Relaxed crystal structures

K3Mn2F7 (I4/mmm), relaxed in r2SCAN:
{"group": "I4/mmm", "cell": {"a": 4.18, "c": 21.484}, "sites": [["K", "2a", 0, 0, 0], ["K", "4e", 0, 0, 0.1847], ["Mn", "4e", 0, 0, 0.4018], ["F", "2b", 0, 0, 0.5], ["F", "4e", 0, 0, 0.3048], ["F", "8g", 0, 0.5, 0.0962]]}

KNaMn2As2 (P4/nmm), relaxed in r2SCAN:
{"group": "P4/nmm", "origin": 2, "cell": {"a": 4.269, "c": 14.921}, "sites": [["Mn", "4f", 0.75, 0.25, 0.233], ["As", "2c", 0.25, 0.25, 0.1351], ["As", "2c", 0.25, 0.25, 0.6692], ["Na", "2c", 0.25, 0.25, 0.9328], ["K", "2c", 0.25, 0.25, 0.421]]}

KLaMn4As4 (P4/mmm), relaxed in r2SCAN:
{"group": "P4/mmm", "cell": {"a": 4.07, "c": 13.321}, "sites": [["La", "1a", 0, 0, 0], ["K", "1d", 0.5, 0.5, 0.5], ["Mn", "4i", 0, 0.5, 0.2375], ["As", "2h", 0.5, 0.5, 0.1214], ["As", "2g", 0, 0, 0.3465]]}

K2MnAsF (P4/nmm), relaxed in r2SCAN:
{"group": "P4/nmm", "origin": 2, "cell": {"a": 4.206, "c": 13.285}, "sites": [["Mn", "2a", 0.75, 0.25, 0], ["As", "2c", 0.25, 0.25, 0.1116], ["K", "2c", 0.25, 0.25, 0.787], ["F", "2c", 0.25, 0.25, 0.5919], ["K", "2c", 0.25, 0.25, 0.4015]]}

KNa2Mn3As3 (P4/nmm), relaxed in r2SCAN:
{"group": "P4/nmm", "origin": 2, "cell": {"a": 4.238, "c": 21.977}, "sites": [["Mn", "2a", 0.75, 0.25, 0], ["Mn", "4f", 0.75, 0.25, 0.3177], ["As", "2c", 0.25, 0.25, 0.0669], ["As", "2c", 0.25, 0.25, 0.3846], ["As", "2c", 0.25, 0.25, 0.7493], ["Na", "2c", 0.25, 0.25, 0.2046], ["Na", "2c", 0.25, 0.25, 0.887], ["K", "2c", 0.25, 0.25, 0.5537]]}

KMnBi (P4/nmm), relaxed in r2SCAN:
{"group": "P4/nmm", "origin": 2, "cell": {"a": 4.756, "c": 8.337}, "sites": [["Mn", "2a", 0.75, 0.25, 0], ["Bi", "2c", 0.25, 0.25, 0.1969], ["K", "2c", 0.25, 0.25, 0.6558]]}

KSrMn3As3 (P4/nmm), relaxed in r2SCAN:
{"group": "P4/nmm", "origin": 2, "cell": {"a": 4.167, "c": 21.057}, "sites": [["Mn", "2a", 0.75, 0.25, 0], ["Mn", "4f", 0.75, 0.25, 0.3068], ["As", "2c", 0.25, 0.25, 0.0699], ["As", "2c", 0.25, 0.25, 0.2368], ["As", "2c", 0.25, 0.25, 0.6223], ["Sr", "2c", 0.25, 0.25, 0.847], ["K", "2c", 0.25, 0.25, 0.4428]]}
